Relaxed point defects in SrBa3Ga2Sb2O12 (Pn-3m)

Each is one defect in a periodic cell, named by the atoms that it adds and removes. Nearby atoms may have rearranged, and its site needn't be the most stable one. Unless it was free, the lattice is the bulk crystal's, which may come from another functional.

O in place of one Sb atom (Ba12Ga8O49Sb7Sr4, charge -2, atomic moments summing to 0.9 μB), loosely relaxed in r2SCAN:
80
Lattice="8.0131 8.0131 0 8.0131 0 -8.0131 0 8.0131 -8.0131" pbc="T T T"
O 12.015 12.018 -14.3
Sr 10.059 10.061 -14.122
O 8.067 8.067 -14.013
Ba 13.879 13.881 -13.881
O 11.832 10.228 -12.152
O 10.236 11.829 -12.144
O 8.066 6.073 -12.011
Sb 8.035 8.038 -12.016
O 6.071 8.066 -12.01
O 10.042 8.069 -12.019
O 8.068 10.045 -12.017
O 14.212 12.042 -11.989
O 12.04 14.213 -11.986
O 11.584 11.579 -11.939
Sr 5.819 5.821 -10.258
O 12.04 8.095 -10.075
Ba 13.95 10.17 -10.107
O 8.091 12.045 -10.076
Ba 10.169 13.949 -10.104
O 7.996 4.041 -9.95
Ba 9.95 6.005 -9.984
O 4.037 8 -9.95
O 8.021 8.02 -10.013
Ba 6.005 9.952 -9.988
Ba 10.049 10.049 -9.989
O 12.094 12.093 -9.752
O 12.062 6.072 -8.192
O 6.07 12.061 -8.19
O 14.021 8.002 -8.059
O 7.999 14.021 -8.055
O 8.022 2.002 -7.984
Sb 8.015 4.016 -7.98
O 9.964 3.971 -8.014
O 8.018 6.009 -7.959
O 2.002 8.021 -7.983
Sb 4.015 8.016 -7.98
O 6.008 8.019 -7.963
Ga 7.992 7.992 -7.996
O 10.023 8.035 -8.014
Sb 12.028 8.023 -8.038
O 3.969 9.965 -8.011
O 8.036 10.023 -8.016
O 11.988 9.984 -7.967
Sb 8.022 12.028 -8.039
O 9.983 11.991 -7.97
Ga 3.993 3.994 -7.925
O 6.061 4.011 -7.889
O 4.013 6.061 -7.894
O 11.995 8.045 -6.068
O 8.048 11.993 -6.068
Ba 6.008 1.945 -6.021
O 3.951 3.956 -5.973
Ba 1.947 6.009 -6.025
Ba 6.022 6.027 -6.032
O 8.026 8.03 -5.995
Sr 9.948 9.95 -6.033
O 8.105 3.964 -5.939
Ba 10.18 5.925 -5.939
O 3.967 8.1 -5.939
Ba 5.926 10.177 -5.938
O 3.955 1.979 -4.029
O 1.978 3.955 -4.028
Sb 3.951 3.952 -3.997
O 5.923 3.999 -3.964
Ga 7.818 3.987 -3.998
O 3.995 5.924 -3.96
O 7.997 5.974 -3.995
Ga 3.985 7.822 -3.996
O 5.974 7.993 -3.989
Sb 7.997 7.999 -4.01
O 9.963 8.042 -4.024
Ga 12.008 8.023 -4.007
O 8.04 9.964 -4.022
Ga 8.023 12.009 -4.008
Ba 1.96 1.963 -1.983
O 3.964 3.962 -2.02
O 7.964 7.96 -2.021
Sr 6.06 6.06 -1.924
Ga 4.007 4.009 -0.085
Ga 7.998 7.998 -0.001

O in place of one Sb atom (Ba12Ga8O49Sb7Sr4, charge -4, atomic moments summing to 0.9 μB), loosely relaxed in r2SCAN:
80
Lattice="8.0131 8.0131 0 8.0131 0 -8.0131 0 8.0131 -8.0131" pbc="T T T"
O 11.971 11.986 -14.257
O 8.023 8.023 -14.027
Ba 13.853 13.952 -13.933
Sr 10.225 10.23 -13.797
O 13.209 11.731 -12.276
O 9.806 11.977 -12.067
O 8.091 6.009 -12.042
O 6.049 8.002 -12.018
Sb 8.006 7.995 -12.022
O 9.964 7.994 -12.002
O 11.952 9.772 -12.049
O 7.964 9.968 -12.016
O 12.018 14.261 -11.979
O 14.265 12.384 -11.696
Ba 10.135 10.166 -10.151
Ba 10.137 13.87 -10.172
Ba 13.849 10.115 -10.089
O 8.097 4.023 -10.017
Sr 5.744 6.031 -10.003
Ba 9.977 6.041 -9.984
O 12.065 7.947 -9.979
O 4.006 8.042 -9.976
O 7.957 7.963 -10.014
Ba 6.037 9.984 -9.997
O 7.987 12.053 -9.97
O 12.005 12.051 -9.782
O 7.968 2.003 -8.057
O 6.048 4.06 -8.051
O 12.024 6.041 -8.071
O 6.012 12.052 -8.125
Ga 3.977 4.001 -7.975
Sb 8.005 4.005 -8.029
O 9.966 3.974 -8.006
O 8.016 6.012 -8.001
O 3.991 6.052 -8
O 1.962 8.005 -8.046
Sb 3.952 8.015 -8.013
O 5.978 7.973 -8.035
Ga 8.009 8.001 -8.024
O 10 8.049 -8.022
Sb 11.996 8.009 -8.015
O 14 7.979 -8.006
Ga 16.014 8.018 -8.012
O 3.954 9.976 -8.041
O 7.999 10.017 -7.99
O 11.982 9.977 -7.951
Sb 7.978 12.018 -7.998
O 7.961 14.012 -8.011
O 9.939 11.965 -7.842
O 7.948 3.974 -6.056
O 3.938 7.983 -6.055
Sr 9.963 9.939 -6.087
Ba 6.048 1.965 -6.048
O 4.053 3.996 -6.007
Ba 1.959 6.048 -6.045
Ba 6.035 6.031 -6.041
O 8.023 8.073 -6.009
O 11.946 8.071 -6.049
Ba 5.869 9.999 -6.021
O 7.89 11.987 -5.995
Ba 10.14 5.869 -5.859
O 2.047 3.9 -4.127
Ga 3.978 0.04 -4.018
O 4.04 2.007 -4.034
Ga 0.124 3.998 -4.019
Sb 4.022 3.996 -4.019
Ga 7.992 3.991 -4.02
O 3.977 5.98 -3.993
O 7.982 6.056 -4.004
O 6.015 7.92 -4.004
Ga 3.99 7.96 -3.997
Sb 7.977 8.03 -4.007
O 9.936 8.17 -4.035
O 7.894 10.039 -4.009
O 6.002 4.057 -3.943
Ba 1.951 1.97 -1.97
O 3.964 4.008 -2.035
Sr 6.071 6.052 -1.959
O 7.938 7.984 -2.014
Ga 3.992 4.005 -0.048

Ba in place of one O atom (Ba13Ga8O47Sb8Sr4, charge +2), loosely relaxed in r2SCAN:
80
Lattice="8.0131 8.0131 0 8.0131 0 -8.0131 0 8.0131 -8.0131" pbc="T T T"
Ba 8.377 8.385 -14.194
Sr 10.42 10.439 -13.988
O 12.093 12.1 -14.005
Ba 13.953 13.964 -13.975
O 8 5.95 -12.052
O 12.029 10.08 -12.057
O 10.071 12.036 -12.055
Ga 8.002 3.989 -11.992
Ga 3.98 8.013 -11.99
O 5.94 8.004 -12.047
O 10.068 8.032 -11.954
Ga 12.002 8.023 -12.035
O 8.02 10.074 -11.951
Sb 12.063 12.073 -11.961
O 14.031 12.066 -11.942
O 12.055 14.04 -11.945
Sb 7.918 7.932 -11.555
Ba 13.989 10.047 -10.064
Ba 10.041 13.994 -10.068
O 8.003 4.057 -9.98
Ba 10.045 5.968 -9.964
O 4.049 8.01 -9.982
O 12.181 7.989 -9.993
Ba 5.956 10.052 -9.961
Ba 10.046 10.053 -10.019
O 12.031 12.04 -9.986
O 7.983 12.181 -9.993
Sr 5.912 5.922 -9.874
O 7.779 7.793 -9.711
O 8.012 1.937 -8.109
O 12.084 6.027 -8.063
O 1.917 8.009 -8.123
O 10.041 8.025 -8.073
O 8.018 10.044 -8.069
O 6.017 12.088 -8.065
O 5.997 3.999 -8.025
Sb 8.012 3.969 -8
O 10.035 3.985 -7.964
O 3.99 6.003 -8.022
Sb 3.956 8.02 -8.005
Sb 12.03 8.014 -8.016
O 3.967 10.044 -7.965
O 11.995 10.008 -7.992
Sb 8.006 12.033 -8.016
O 10.001 11.997 -7.991
Ga 12 12.006 -8.034
O 7.987 5.942 -7.882
O 5.929 7.998 -7.877
Ga 8.007 8.014 -7.903
O 14.096 8.028 -7.865
O 8.02 14.098 -7.869
O 8.135 8.139 -6.068
Ba 5.802 2.13 -5.963
O 8.076 3.734 -6.031
O 3.955 3.954 -5.994
Ba 2.134 5.786 -5.962
Ba 5.963 5.969 -6.035
Ba 10.041 6.033 -6.032
O 11.972 8.033 -6.03
O 3.702 8.087 -6.038
Ba 6.024 10.049 -6.034
Sr 10.001 10.008 -6.033
O 8.021 11.981 -6.03
O 7.989 5.985 -4.204
O 5.973 7.999 -4.219
Sb 7.98 7.99 -4.163
O 3.948 2.008 -4.019
O 2.002 3.95 -4.02
Sb 3.977 3.984 -3.972
O 5.956 4.02 -3.968
Ga 8.01 3.996 -4.018
O 4.012 5.964 -3.973
O 9.967 8.016 -3.995
O 8.005 9.978 -4
O 7.728 7.763 -2.291
Sr 5.895 5.904 -2.123
Ba 2.006 2.014 -2.023
O 3.999 4.009 -2
Ga 7.861 7.859 -0.583
Ga 4.036 4.046 -0.036

Ba in place of one O atom (Ba13Ga8O47Sb8Sr4, charge +4), loosely relaxed in r2SCAN:
80
Lattice="8.0131 8.0131 0 8.0131 0 -8.0131 0 8.0131 -8.0131" pbc="T T T"
Ba 8.282 8.765 -14.176
Sr 10.566 10.418 -14.005
O 12.146 12.118 -13.989
Ba 13.994 13.969 -13.996
O 6.11 8.04 -12.161
O 8.002 6.068 -12.099
O 10.089 12.011 -12.061
O 9.867 8.027 -11.981
O 12.049 10.063 -12.041
Sb 12.091 12.077 -11.963
O 14.056 12.071 -11.924
O 12.098 14.053 -11.924
O 7.99 9.894 -11.848
Sb 7.951 7.919 -11.523
Ba 14.013 10.028 -10.057
Ba 10.042 13.976 -10.088
O 7.992 4.122 -9.981
O 4.044 8.01 -9.995
O 12.151 7.998 -10.018
Ba 5.933 10.042 -9.965
Ba 10.074 10.056 -9.994
O 12.049 12.043 -9.994
O 7.985 12.137 -10.039
Ba 10.053 5.956 -9.932
Sr 5.912 5.903 -9.843
O 7.779 7.717 -9.708
O 7.999 1.974 -8.219
O 12.117 6.036 -8.085
O 1.865 8.021 -8.068
O 10.05 8.012 -8.061
O 8.022 10.02 -8.084
O 6.024 12.061 -8.098
O 5.997 4.016 -7.999
Sb 8.019 3.966 -7.99
O 3.958 6.026 -8.03
Sb 3.951 8.019 -8
Sb 12.037 8.012 -8.021
O 3.975 10.025 -7.983
O 11.982 10.004 -8
Sb 8.008 11.999 -8.035
O 9.993 11.991 -8.016
Ga 11.972 12.034 -8.034
O 10.046 3.981 -7.946
O 5.921 7.985 -7.881
Ga 8.01 8.005 -7.896
O 14.136 8.045 -7.854
O 8.012 14.022 -7.897
O 8.001 5.915 -7.798
O 8.137 8.144 -6.061
Ba 5.64 2.182 -5.976
O 8.094 3.536 -5.994
O 3.882 4.014 -5.99
Ba 2.043 5.886 -5.981
Ba 5.936 5.985 -6.027
Ba 10.068 6.025 -6.02
O 11.986 8.023 -6.02
O 3.722 8.097 -6.008
Ba 6.049 10.042 -6.026
Sr 9.973 10.03 -6.029
O 8.025 11.96 -6.032
O 7.998 5.963 -4.233
O 5.994 7.985 -4.198
Sb 7.991 7.975 -4.154
O 3.918 2.011 -4.017
O 1.966 3.991 -4
Sb 3.941 4.017 -3.982
O 5.946 4.019 -3.986
Ga 8.014 4.004 -4.021
O 3.975 6.01 -3.961
Ga 4.04 8.018 -4.021
O 9.975 7.994 -3.993
Ga 11.96 8.009 -3.987
O 8.018 9.967 -3.989
Ga 8.007 11.98 -3.974
O 7.758 7.743 -2.271
Sr 5.904 5.896 -2.143
Ba 1.994 2.01 -2.033
O 3.993 4.015 -2.01
Ga 7.913 7.752 -0.55
Ga 4.057 4.061 -0.052

Sr in place of one O atom (Ba12Ga8O47Sb8Sr5, charge +2), loosely relaxed in r2SCAN:
80
Lattice="8.0131 8.0131 0 8.0131 0 -8.0131 0 8.0131 -8.0131" pbc="T T T"
Sr 9.74 8.64 -13.958
Sr 10.053 11.145 -14.022
O 12.082 12.23 -14.031
Ba 13.998 14.01 -14.003
O 8.192 10.124 -12.222
O 11.799 10.086 -12.213
Sb 7.859 7.861 -11.968
O 13.983 11.961 -11.975
Sb 12.033 12.072 -11.971
O 10.025 12.232 -11.988
O 7.893 5.838 -11.891
O 10.138 7.825 -11.881
O 5.878 7.987 -11.936
O 12.076 14.041 -11.919
Ba 9.977 9.983 -10.073
O 7.961 3.859 -9.978
Sr 5.937 5.974 -9.981
Ba 9.995 5.982 -10.019
O 3.953 8.033 -9.975
O 7.925 8.009 -10.04
O 12.142 7.999 -9.982
Ba 5.982 9.99 -10.012
Ba 13.962 10.008 -10.042
O 12.014 11.979 -10.005
O 7.946 12.058 -9.988
Ba 9.989 13.992 -10.026
O 9.967 4.159 -8.072
O 4.036 5.955 -8.082
O 7.879 6.023 -8.146
O 12.094 6.04 -8.086
O 1.918 7.784 -8.067
O 5.985 3.938 -8.043
Sb 7.946 4.034 -8.045
Sb 3.98 7.952 -8.026
O 5.948 8.022 -8.039
Ga 7.964 8.011 -8.043
O 10.011 8.024 -8.04
Sb 12.019 8.021 -8.014
O 7.996 9.995 -8.03
O 11.973 9.993 -7.996
O 5.987 11.992 -8.049
Sb 7.974 11.981 -8.012
O 9.969 11.955 -7.992
Ga 11.995 11.966 -8.032
O 14.054 8.046 -7.905
O 7.924 14.019 -7.941
O 3.745 9.963 -7.801
O 8.186 1.911 -7.734
O 7.954 4.18 -6.073
Ba 5.98 2.01 -5.975
O 3.965 3.925 -5.995
Ba 2.023 5.684 -5.979
Ba 5.96 5.989 -6.028
Ba 9.988 6.209 -6.034
O 3.928 7.821 -6.039
O 8.001 8.031 -6.04
O 11.969 8.031 -6.032
Ba 5.932 10.009 -6.024
Sr 9.986 9.978 -6.035
O 7.991 11.948 -6.031
O 5.955 8.032 -4.054
Sb 7.953 8.009 -4.063
O 7.995 9.979 -4.056
O 3.949 1.975 -4.017
O 2.001 3.922 -4.01
Sb 3.995 3.936 -3.98
O 5.977 3.946 -3.967
Ga 7.94 4.029 -3.958
O 7.891 6.029 -3.98
O 9.952 8.021 -4.034
Ga 11.964 8.01 -3.977
Ga 7.968 11.934 -3.981
O 4.078 5.901 -3.934
Ga 4.028 7.917 -3.944
O 7.895 8.003 -2.098
Ba 1.977 1.984 -1.986
O 4.01 3.939 -1.985
Sr 5.959 5.948 -2.04
Ga 7.921 7.949 -0.261
Ga 4.043 4.065 -0.056

Sr in place of one O atom (Ba12Ga8O47Sb8Sr5, charge +4), loosely relaxed in r2SCAN:
80
Lattice="8.0131 8.0131 0 8.0131 0 -8.0131 0 8.0131 -8.0131" pbc="T T T"
Sr 7.498 8.078 -14.223
Sr 10.191 10.148 -13.993
O 11.97 11.944 -13.992
Ba 13.806 13.75 -13.987
O 8.025 9.85 -12.231
O 7.985 6.128 -12.144
O 6.127 8.004 -12.079
O 9.94 8.015 -12.101
O 11.987 10.002 -12.014
O 10.004 11.959 -12.019
Sb 12.002 11.979 -11.976
O 14.009 12.011 -11.965
O 12.033 13.978 -11.975
Sb 8.054 7.995 -11.585
Ba 10.066 13.972 -10.095
O 7.986 3.982 -9.993
O 4.016 8.001 -10.026
O 12.033 7.998 -9.987
Ba 13.999 10.002 -10.021
Ba 5.976 10.07 -9.977
O 12.029 12.017 -10.004
O 7.979 12.11 -10.008
Sr 5.943 5.92 -9.93
Ba 10.053 5.969 -9.923
Ba 10.053 10.048 -9.939
O 8.008 7.971 -9.751
O 4.027 6.02 -8.067
O 6.018 12.078 -8.051
O 9.989 3.915 -7.979
O 6.01 4.007 -8.039
Sb 8.007 3.97 -7.994
O 7.994 5.95 -7.994
O 12.026 6 -8.018
Sb 4.021 8.015 -8.019
O 5.987 7.988 -8.023
Sb 12.036 8.013 -7.985
O 14.043 7.991 -8.009
O 3.983 10.007 -8.01
O 11.965 10.029 -7.955
O 8.045 10.077 -7.982
Ga 11.98 12.045 -8.039
Sb 8.006 12.058 -8.007
O 9.989 12.061 -7.999
O 1.987 8.037 -7.91
Ga 8.024 8.016 -7.9
O 10.062 8.045 -7.909
O 7.995 14.181 -7.881
O 8.033 1.835 -7.85
O 8.027 8.055 -6.061
Ba 5.744 2.303 -5.979
O 8.018 3.909 -6.005
O 3.929 4.063 -5.977
Ba 2.1 5.937 -5.98
Ba 5.995 6.031 -6.025
Ba 10.018 5.992 -6.026
O 3.937 8.042 -6.022
O 12.167 8.011 -5.984
Ba 6.004 10.003 -6.029
Sr 9.986 10.046 -6.03
O 8.018 12.055 -6.012
O 8.011 6.026 -4.083
O 6.027 8.001 -4.054
Sb 8.02 8.012 -4.148
O 10.012 8.038 -4.099
O 8.054 9.998 -4.08
O 3.959 2.053 -4.02
O 1.981 4.032 -3.99
Sb 3.971 4.053 -3.958
O 5.984 4.056 -3.954
Ga 8.006 4.071 -4.025
Ga 4.043 8.015 -3.998
Ga 11.993 8.011 -4.016
Ga 8.002 11.963 -4.006
O 4.022 6.027 -3.935
O 7.943 7.948 -2.242
Ba 2.047 2.045 -2.069
O 4.009 4.031 -1.986
Sr 5.96 6.008 -2.03
Ga 8.248 7.987 -0.553
Ga 3.981 3.984 -0.023

Sr in place of one O atom (Ba12Ga8O47Sb8Sr5, charge +3, atomic moments summing to 0.8 μB), loosely relaxed in r2SCAN:
80
Lattice="8.0131 8.0131 0 8.0131 0 -8.0131 0 8.0131 -8.0131" pbc="T T T"
Sr 9.17 8.338 -14.183
Sr 10.299 10.709 -14.002
O 12.095 12.164 -13.997
Ba 13.984 14.025 -13.98
O 8.106 9.95 -12.161
O 11.947 10.094 -12.071
O 9.979 7.923 -11.953
O 5.923 7.992 -11.955
Ga 11.969 8 -12.032
O 10.035 12.087 -12.025
Sb 12.055 12.092 -11.955
O 7.965 5.923 -11.924
O 14.016 12.053 -11.934
O 12.026 14.052 -11.946
Sb 7.876 7.919 -11.735
Ba 13.942 10.03 -10.078
O 8.002 3.889 -9.959
Ba 10.008 5.966 -9.989
O 4.069 7.984 -9.983
O 12.089 7.974 -10.022
Ba 5.963 10.041 -9.952
Ba 9.997 10.025 -10.024
O 7.974 12.124 -9.993
O 12.029 12.061 -9.987
Ba 10.003 14.009 -10.047
Sr 5.926 5.955 -9.899
O 7.876 7.985 -9.859
O 1.974 7.945 -8.241
O 12.052 6.041 -8.066
O 6.021 12.123 -8.064
O 6.018 3.929 -8.018
Sb 7.995 3.98 -8.001
O 10.003 4.036 -7.991
O 4.027 5.991 -7.986
O 7.924 5.967 -8.045
Sb 3.966 8.011 -8.02
Ga 7.976 8.013 -7.956
O 10.001 8.025 -8.04
Sb 11.985 8.02 -8.028
O 3.938 10.049 -7.959
O 7.997 10.047 -8.007
O 11.961 10.001 -8.031
Sb 7.992 12.031 -8.004
O 9.982 11.986 -8.002
Ga 12.016 11.976 -8.032
O 5.932 8.007 -7.904
O 14.006 8.033 -7.943
O 8.112 1.841 -7.823
O 8.036 14.154 -7.813
O 8.051 8.052 -6.057
Ba 5.93 2.006 -5.976
O 3.991 3.881 -5.995
O 8.059 3.974 -6.02
Ba 2.121 5.637 -5.963
Ba 5.987 5.959 -6.031
Ba 10.006 6.104 -6.025
O 11.964 8.047 -6.032
O 3.615 8.093 -6.038
Sr 9.995 9.956 -6.034
Ba 5.975 10.051 -6.026
O 7.999 11.996 -6.018
O 5.937 8.007 -4.157
O 7.935 6.021 -4.057
Sb 7.95 8.006 -4.119
O 7.986 9.986 -4.061
O 3.973 1.978 -3.982
O 2.012 3.912 -4.01
Sb 4.013 3.94 -3.983
O 6.001 3.971 -3.966
Ga 7.99 4.027 -4.008
O 4.036 5.938 -4.004
O 9.948 8.033 -4.016
Ga 11.959 8.015 -3.972
Ga 7.985 11.955 -3.98
O 7.807 7.945 -2.19
Sr 5.905 5.952 -2.134
Ba 1.993 1.989 -2.017
O 4.017 4.022 -2.006
Ga 7.801 7.944 -0.431
Ga 4.051 4.078 -0.053

Sr in place of one Ga atom (Ba12Ga7O48Sb8Sr5, charge -1), loosely relaxed in r2SCAN:
80
Lattice="8.0131 8.0131 0 8.0131 0 -8.0131 0 8.0131 -8.0131" pbc="T T T"
Sr 10.032 10.03 -14.012
O 11.999 11.995 -14.004
Ba 14.017 14.015 -14.02
O 8.041 8.039 -13.803
O 7.987 6.001 -11.961
Ga 4.008 8.012 -12.02
O 6.005 7.983 -11.96
O 10.027 8.027 -11.993
O 8.031 10.023 -11.993
O 12.001 10.033 -12.042
Ga 8.015 12.018 -12.02
O 10.036 11.997 -12.042
Sb 12.021 12.019 -12.018
O 14.008 12.036 -11.999
O 12.04 14.004 -11.999
Sb 8.015 8.011 -11.924
O 7.986 4.067 -10.023
Sr 5.985 5.982 -10.042
Ba 10.036 5.991 -10.035
O 4.07 7.983 -10.023
O 7.994 7.988 -9.98
O 11.997 7.995 -10.025
Ba 5.995 10.032 -10.033
Ba 10.034 10.031 -10.031
Ba 14.021 10.017 -10.022
O 7.999 11.993 -10.026
O 12.042 12.037 -10.032
Ba 10.021 14.014 -10.025
O 8.05 2.221 -7.985
Ga 4.008 4.004 -8.013
O 10.029 4.033 -7.997
O 6.006 4.064 -8.042
Sb 8.015 4.099 -8.014
O 4.067 6.002 -8.042
O 7.991 6.044 -8.033
O 11.994 5.997 -8.029
Sr 0.002 8.012 -8.013
O 2.225 8.045 -7.988
Sb 4.104 8.011 -8.013
O 6.049 7.986 -8.033
Ga 8.014 8.01 -8.013
O 9.981 8.034 -7.995
Sb 11.925 8.011 -8.013
O 13.804 7.976 -8.039
O 4.036 10.024 -7.997
O 8.037 9.976 -7.995
O 11.964 10.019 -7.985
Sb 8.015 11.921 -8.014
Ga 4.008 12.018 -8.013
O 6.002 11.992 -8.029
O 10.024 11.957 -7.984
O 7.983 13.8 -8.039
Ba 6.011 2.007 -6.004
O 3.988 3.985 -5.994
O 8.032 4.03 -6.001
Ba 2.012 6.007 -6.002
Ba 5.994 5.993 -5.993
Ba 10.036 5.992 -5.992
O 4.033 8.027 -6.001
O 8.037 8.033 -6.047
O 11.959 8.041 -6.004
Ba 5.996 10.029 -5.994
Sr 10.042 10.039 -5.986
O 8.044 11.955 -6.004
Sb 8.015 8.011 -4.102
O 10.024 8.04 -4.065
O 8.043 10.02 -4.064
O 3.99 2.02 -4.028
Ga 0.002 4.004 -4.007
O 2.022 3.986 -4.029
Sb 4.008 4.006 -4.007
O 5.994 4.025 -3.985
O 4.029 5.991 -3.985
O 8 5.999 -4.035
Ga 4.008 8.012 -4.007
O 6.003 7.996 -4.034
O 7.987 7.981 -2.223
Ba 2.011 2.009 -2.005
O 4.031 4.026 -2.022
Sr 5.996 5.992 -2.016

Sr in place of one Sb atom (Ba12Ga8O48Sb7Sr5, charge -3), loosely relaxed in r2SCAN:
80
Lattice="8.0131 8.0131 0 8.0131 0 -8.0131 0 8.0131 -8.0131" pbc="T T T"
O 11.987 11.984 -14.287
O 8.027 8.026 -14.028
Sr 10.073 10.074 -13.966
Ba 13.984 13.986 -13.98
O 11.977 9.752 -12.058
O 9.751 11.978 -12.06
O 8.036 6.047 -12.005
O 6.046 8.036 -12.007
Sb 8.01 8.012 -12.021
O 9.975 7.987 -12.036
O 7.986 9.976 -12.038
Sr 12.017 12.018 -12.021
O 14.283 12.058 -11.984
O 12.055 14.284 -11.986
Sr 5.949 5.951 -10.077
Ba 10.049 10.051 -10.062
Ba 13.984 10.06 -10.056
Ba 10.059 13.983 -10.054
O 8.036 4.021 -9.98
Ba 9.986 6.035 -9.991
O 4.021 8.034 -9.979
O 7.995 7.996 -10.015
O 12.049 7.956 -9.984
Ba 6.036 9.986 -9.992
O 7.958 12.049 -9.984
O 12.048 12.051 -9.757
O 12.047 6.042 -8.069
O 6.042 12.05 -8.074
O 8.024 1.998 -8.001
Ga 4.003 4.004 -7.951
O 6.046 4.025 -7.997
Sb 8.011 4.005 -8.015
O 9.976 3.985 -8.034
O 4.025 6.046 -7.994
O 7.997 6.012 -8.029
O 1.998 8.025 -8.003
Sb 4.005 8.011 -8.014
O 6.011 7.998 -8.028
Ga 8.008 8.009 -8.017
O 10.014 8.034 -7.996
Sb 12.018 8.012 -8.015
O 14.021 7.989 -8.033
O 3.985 9.976 -8.037
O 8.031 10.014 -7.995
O 11.988 9.98 -7.961
Sb 8.012 12.018 -8.015
O 9.98 11.986 -7.956
O 7.99 14.022 -8.035
O 7.985 3.989 -6.051
O 3.987 7.989 -6.05
Sr 9.971 9.973 -6.056
Ba 6.036 1.974 -6.038
O 3.987 3.985 -5.991
Ba 1.975 6.036 -6.039
Ba 6.034 6.036 -6.04
Ba 10.052 5.963 -5.975
O 8.034 8.033 -6.013
O 11.985 8.068 -6.046
Ba 5.963 10.05 -5.975
O 8.064 11.988 -6.046
Ga 4.002 0.063 -4.01
O 3.987 2.023 -4.026
Ga 0.062 4.004 -4.009
O 2.022 3.986 -4.03
Sb 4.004 4.005 -4.009
O 5.986 4.024 -3.987
Ga 7.946 4.005 -4.009
O 4.021 5.987 -3.99
O 7.96 6.043 -3.98
Ga 4.004 7.946 -4.008
O 6.041 7.958 -3.981
Sb 8.01 8.012 -4.008
O 9.979 8.066 -4.035
O 8.062 9.981 -4.036
Ba 1.973 1.976 -1.977
O 4.022 4.024 -2.026
Sr 6.05 6.051 -1.961
O 7.989 7.99 -2.004
Ga 4.004 4.005 -0.067
Ga 0.001 0.002 0.001

Sr in place of one Sb atom (Ba12Ga8O48Sb7Sr5, charge -2, atomic moments summing to 0.9 μB), loosely relaxed in r2SCAN:
80
Lattice="8.0131 8.0131 0 8.0131 0 -8.0131 0 8.0131 -8.0131" pbc="T T T"
O 11.972 11.97 -14.291
O 8.027 8.026 -14.029
Sr 10.046 10.054 -13.976
Ba 13.992 13.993 -13.984
O 11.98 9.746 -12.066
O 9.747 11.981 -12.068
O 8.033 6.046 -12.005
O 6.044 8.033 -12.006
Sb 8.01 8.012 -12.022
O 9.976 7.99 -12.036
O 7.989 9.977 -12.039
Sr 12.018 12.018 -12.021
O 14.288 12.055 -11.976
O 12.053 14.291 -11.977
Sr 5.974 5.969 -10.068
Ba 10.041 10.046 -10.058
O 8.028 4.021 -9.982
Ba 9.985 6.038 -9.994
O 4.02 8.026 -9.982
O 7.995 7.997 -10.014
O 12.049 7.963 -9.985
Ba 6.039 9.986 -9.996
Ba 14.001 10.043 -10.05
O 7.964 12.049 -9.985
Ba 10.04 13.998 -10.049
O 12.063 12.066 -9.751
O 12.046 6.04 -8.065
O 6.04 12.049 -8.068
Ga 8.013 0.001 -8.011
O 8.026 2 -8
O 6.044 4.023 -7.992
Sb 8.011 4.005 -8.015
O 9.978 3.986 -8.037
O 4.023 6.044 -7.99
O 7.995 6.01 -8.03
O 2.001 8.027 -8.001
Sb 4.004 8.011 -8.015
O 6.007 7.996 -8.029
Ga 8.009 8.009 -8.019
O 10.016 8.036 -7.998
Sb 12.017 8.011 -8.015
O 14.019 7.987 -8.033
O 3.986 9.978 -8.04
O 8.034 10.016 -7.996
O 11.989 9.983 -7.964
Sb 8.012 12.018 -8.016
O 9.983 11.987 -7.961
O 7.988 14.02 -8.034
Ga 4 3.999 -7.935
Sr 9.969 9.972 -6.054
Ba 6.037 1.971 -6.035
O 3.986 3.985 -5.989
O 7.994 3.989 -6.049
Ba 1.97 6.036 -6.036
Ba 6.037 6.037 -6.034
Ba 10.035 5.981 -5.981
O 3.987 7.997 -6.048
O 8.033 8.033 -6.014
O 11.985 8.061 -6.044
Ba 5.982 10.036 -5.98
O 8.057 11.988 -6.045
Ga 4.004 0.079 -4.015
O 3.987 2.024 -4.026
Ga 0.074 4.005 -4.015
O 2.023 3.986 -4.029
Sb 4.005 4.005 -4.008
O 5.986 4.024 -3.988
Ga 7.934 4.004 -4.003
O 4.021 5.986 -3.99
O 7.962 6.042 -3.981
Ga 4.003 7.932 -4.002
O 6.04 7.96 -3.981
Sb 8.01 8.012 -4.009
O 9.981 8.063 -4.035
O 8.06 9.982 -4.036
Ba 1.971 1.974 -1.983
O 4.023 4.024 -2.027
Sr 6.052 6.051 -1.964
O 7.989 7.989 -2.003
Ga 4.008 4.01 -0.081
